Relaxed crystal structures

RbScCl2F2 (P4/mmm), no spin, relaxed in r2SCAN:
{"group": "P4/mmm", "cell": {"a": 4.047, "c": 8.514}, "sites": [["Rb", "1a", 0, 0, 0], ["Sc", "1d", 0.5, 0.5, 0.5], ["Cl", "2h", 0.5, 0.5, 0.207], ["F", "2e", 0, 0.5, 0.5]]}

K7NaSc8Cl16F16 (Fmm2), relaxed in r2SCAN:
{"group": "Fmm2", "cell": {"a": 15.902, "b": 15.896, "c": 16.794}, "sites": [["Na", "4a", 0, 0, 0.124], ["K", "4a", 0, 0, 0.5063], ["K", "8b", 0.25, 0.25, 0.0009], ["K", "8c", 0, 0.2417, -0.0025], ["K", "8d", 0.2427, 0, -0.0032], ["Sc", "16e", 0.1258, 0.1262, 0.2524], ["Sc", "16e", 0.1247, 0.1249, 0.7505], ["Cl", "16e", 0.1236, 0.1226, 0.1025], ["Cl", "16e", 0.1225, 0.124, 0.3992], ["Cl", "16e", 0.1261, 0.1263, 0.6012], ["Cl", "16e", 0.1299, 0.1297, 0.8974], ["F", "8d", 0.143, 0, 0.2491], ["F", "8d", 0.3543, 0, 0.2502], ["F", "8c", 0, 0.099, 0.244], ["F", "8c", 0, 0.3958, 0.2501], ["F", "16e", 0.1024, 0.2496, 0.2494], ["F", "16e", 0.2496, 0.1461, 0.249]]}

K7AgSc8Cl16F16 (Fmm2), relaxed in r2SCAN:
{"group": "Fmm2", "cell": {"a": 15.894, "b": 15.892, "c": 16.807}, "sites": [["Ag", "4a", 0, 0, 0.0947], ["K", "4a", 0, 0, 0.5057], ["K", "8b", 0.25, 0.25, 0.0004], ["K", "8c", 0, 0.2424, -0.0031], ["K", "8d", 0.2426, 0, -0.0035], ["Sc", "16e", 0.1252, 0.1251, 0.2538], ["Sc", "16e", 0.1251, 0.1252, 0.7505], ["Cl", "16e", 0.1193, 0.1191, 0.1029], ["Cl", "16e", 0.1245, 0.1249, 0.4007], ["Cl", "16e", 0.1266, 0.1267, 0.6012], ["Cl", "16e", 0.1295, 0.1294, 0.8976], ["F", "8d", 0.1454, 0, 0.2527], ["F", "8d", 0.3552, 0, 0.25], ["F", "8c", 0, 0.103, 0.2523], ["F", "8c", 0, 0.3942, 0.2497], ["F", "16e", 0.1043, 0.2493, 0.2491], ["F", "16e", 0.2493, 0.1454, 0.2482]]}

K7LiSc8Cl16F16 (Fmm2), relaxed in r2SCAN:
{"group": "Fmm2", "cell": {"a": 15.842, "b": 15.839, "c": 16.802}, "sites": [["Li", "4a", 0, 0, 0.1099], ["K", "4a", 0, 0, 0.5049], ["K", "8b", 0.25, 0.25, 0.002], ["K", "8c", 0, 0.2411, -0.0021], ["K", "8d", 0.2423, 0, -0.0032], ["Sc", "16e", 0.1251, 0.1249, 0.2537], ["Sc", "16e", 0.1252, 0.1254, 0.7504], ["Cl", "16e", 0.1152, 0.1141, 0.1038], ["Cl", "16e", 0.1239, 0.1257, 0.4007], ["Cl", "16e", 0.1266, 0.1268, 0.601], ["Cl", "16e", 0.1305, 0.1301, 0.8973], ["F", "8d", 0.1487, 0, 0.2545], ["F", "8d", 0.3538, 0, 0.2499], ["F", "8c", 0, 0.0972, 0.2515], ["F", "8c", 0, 0.3958, 0.2499], ["F", "16e", 0.1018, 0.2489, 0.2484], ["F", "16e", 0.2491, 0.1477, 0.2471]]}

K7LiSc8Cl16F16 (Fmm2), no spin, relaxed in r2SCAN:
{"group": "Fmm2", "cell": {"a": 15.838, "b": 15.842, "c": 16.801}, "sites": [["K", "4a", 0, 0, 0], ["K", "8b", 0.25, 0.25, 0.0031], ["K", "8c", 0, 0.2423, 0.5082], ["K", "8d", 0.2411, 0, 0.5071], ["Li", "4a", 0, 0, 0.395], ["Sc", "16e", 0.1249, 0.1251, 0.2513], ["Sc", "16e", 0.1254, 0.1252, 0.7547], ["Cl", "16e", 0.1141, 0.1152, 0.4013], ["Cl", "16e", 0.1257, 0.1239, 0.1044], ["Cl", "16e", 0.1268, 0.1266, 0.904], ["Cl", "16e", 0.1301, 0.1305, 0.6077], ["F", "8c", 0, 0.1463, 0.7551], ["F", "8c", 0, 0.1487, 0.2505], ["F", "8d", 0.0972, 0, 0.2535], ["F", "8d", 0.1041, 0, 0.7552], ["F", "16e", 0.1477, 0.2491, 0.2579], ["F", "16e", 0.2489, 0.1018, 0.2567]]}

K7LiSc8Cl16F16 (Fmm2), relaxed in HSE06:
{"group": "Fmm2", "cell": {"a": 16.094, "b": 16.092, "c": 16.884}, "sites": [["Li", "4a", 0, 0, 0.1034], ["K", "4a", 0, 0, 0.5048], ["K", "8b", 0.25, 0.25, -0.0005], ["K", "8c", 0, 0.24, -0.0031], ["K", "8d", 0.2402, 0, -0.0032], ["Sc", "16e", 0.1251, 0.1251, 0.2545], ["Sc", "16e", 0.1251, 0.1252, 0.75], ["Cl", "16e", 0.1123, 0.1121, 0.1051], ["Cl", "16e", 0.1259, 0.1263, 0.4011], ["Cl", "16e", 0.1269, 0.1269, 0.6013], ["Cl", "16e", 0.1305, 0.1304, 0.8968], ["F", "8d", 0.1282, 0, 0.2564], ["F", "8d", 0.3714, 0, 0.25], ["F", "8c", 0, 0.1192, 0.2561], ["F", "8c", 0, 0.3781, 0.25], ["F", "16e", 0.121, 0.2491, 0.2476], ["F", "16e", 0.2492, 0.1286, 0.2473]]}

K7LiSc8Cl16F16 (C2), relaxed in r2SCAN:
{"group": "C2", "cell": {"a": 11.185, "b": 16.803, "c": 11.209, "beta": 90.02}, "sites": [["Li", "2a", 0, 0.1118, 0], ["K", "2a", 0, 0.5024, 0], ["K", "2b", 0, -0.0045, 0.5], ["K", "2b", 0, 0.5033, 0.5], ["K", "4c", 0.2418, -0.0019, 0.2427], ["K", "4c", 0.2417, -0.0015, 0.756], ["Sc", "4c", 0.2501, 0.2559, -0.0004], ["Sc", "4c", -0.0001, 0.2537, 0.2501], ["Sc", "4c", 0.4998, 0.25, 0.2505], ["Sc", "4c", 0.2493, 0.2478, 0.5], ["Cl", "4c", 0.231, 0.1059, -0.0009], ["Cl", "4c", -0.0009, 0.1038, 0.2288], ["Cl", "4c", 0.4989, 0.1008, 0.2445], ["Cl", "4c", 0.2439, 0.0984, 0.4995], ["Cl", "4c", 0.2431, 0.4018, 0.0014], ["Cl", "4c", 0.5004, 0.3969, 0.2594], ["Cl", "4c", 0.002, 0.4006, 0.2527], ["Cl", "4c", 0.2478, 0.3959, 0.5007], ["F", "4c", 0.1486, 0.2549, 0.8508], ["F", "4c", 0.3525, 0.2461, 0.6467], ["F", "4c", 0.0971, 0.2517, 0.0975], ["F", "4c", 0.3964, 0.2455, 0.3975], ["F", "4c", 0.3517, 0.2514, 0.147], ["F", "4c", 0.1477, 0.248, 0.3509], ["F", "4c", 0.3967, 0.2507, 0.8972], ["F", "4c", 0.8991, 0.2471, 0.3974]]}

K5LiSc6Cl12F12 (P21), relaxed in r2SCAN:
{"group": "P2_1", "cell": {"a": 11.145, "b": 16.853, "c": 10.12, "beta": 123.65}, "sites": [["Li", "2a", 0.9874, 0.001, 0.2349], ["K", "2a", 0.8786, 0.3426, -0.0126], ["K", "2a", 0.8784, 0.6589, -0.0123], ["K", "2a", 0.3853, 0, 0.0151], ["K", "2a", 0.3652, 0.3361, 0.0002], ["K", "2a", 0.3659, 0.6639, 0.0018], ["Sc", "2a", 0.1322, 0.1669, 0.5152], ["Sc", "2a", 0.1145, 0.5, 0.4778], ["Sc", "2a", 0.1322, 0.8335, 0.516], ["Sc", "2a", 0.6298, 0.1676, 0.5077], ["Sc", "2a", 0.6124, 0.5005, 0.4762], ["Sc", "2a", 0.6295, 0.833, 0.5084], ["Cl", "2a", 0.2189, 0.0009, 0.2253], ["Cl", "2a", 0.7516, -0.0002, 0.223], ["Cl", "2a", 0.9825, 0.1506, 0.2174], ["Cl", "2a", 0.9815, 0.8509, 0.2185], ["Cl", "2a", 0.9598, 0.5011, 0.1862], ["Cl", "2a", 0.472, 0.4995, 0.1849], ["Cl", "2a", 0.2193, 0.3231, 0.1979], ["Cl", "2a", 0.2197, 0.6782, 0.1986], ["Cl", "2a", 0.4821, 0.1616, 0.2109], ["Cl", "2a", 0.4809, 0.8383, 0.2115], ["Cl", "2a", 0.7219, 0.3293, 0.1902], ["Cl", "2a", 0.7257, 0.6706, 0.1913], ["F", "2a", 0.2844, 0.0994, 0.5222], ["F", "2a", 0.2656, 0.432, 0.486], ["F", "2a", 0.275, 0.7666, 0.5058], ["F", "2a", 0.2261, 0.2646, 0.5008], ["F", "2a", 0.2183, 0.5989, 0.4855], ["F", "2a", 0.232, 0.9344, 0.5181], ["F", "2a", 0.5298, 0.0692, 0.5148], ["F", "2a", 0.4782, 0.2352, 0.5013], ["F", "2a", 0.5151, 0.4022, 0.4846], ["F", "2a", 0.0348, 0.0648, 0.5132], ["F", "2a", 0.977, 0.2345, 0.5019], ["F", "2a", 0.0147, 0.4007, 0.48]]}

K7CuSc8Cl16F16 (Fmm2), relaxed in r2SCAN:
{"group": "Fmm2", "cell": {"a": 15.839, "b": 15.843, "c": 16.816}, "sites": [["K", "4a", 0, 0, 0], ["K", "8b", 0.25, 0.25, 0.0036], ["K", "8c", 0, 0.2408, 0.5076], ["K", "8d", 0.2405, 0, 0.507], ["Cu", "4a", 0, 0, 0.402], ["Sc", "16e", 0.1244, 0.1248, 0.2495], ["Sc", "16e", 0.1256, 0.1253, 0.7542], ["Cl", "16e", 0.1097, 0.1099, 0.3994], ["Cl", "16e", 0.1264, 0.1259, 0.1025], ["Cl", "16e", 0.1272, 0.1271, 0.9034], ["Cl", "16e", 0.1303, 0.1304, 0.6072], ["F", "8c", 0, 0.1456, 0.7545], ["F", "8c", 0, 0.1496, 0.2474], ["F", "8d", 0.1004, 0, 0.2457], ["F", "8d", 0.1052, 0, 0.7549], ["F", "16e", 0.1471, 0.2488, 0.2581], ["F", "16e", 0.2487, 0.1031, 0.2565]]}
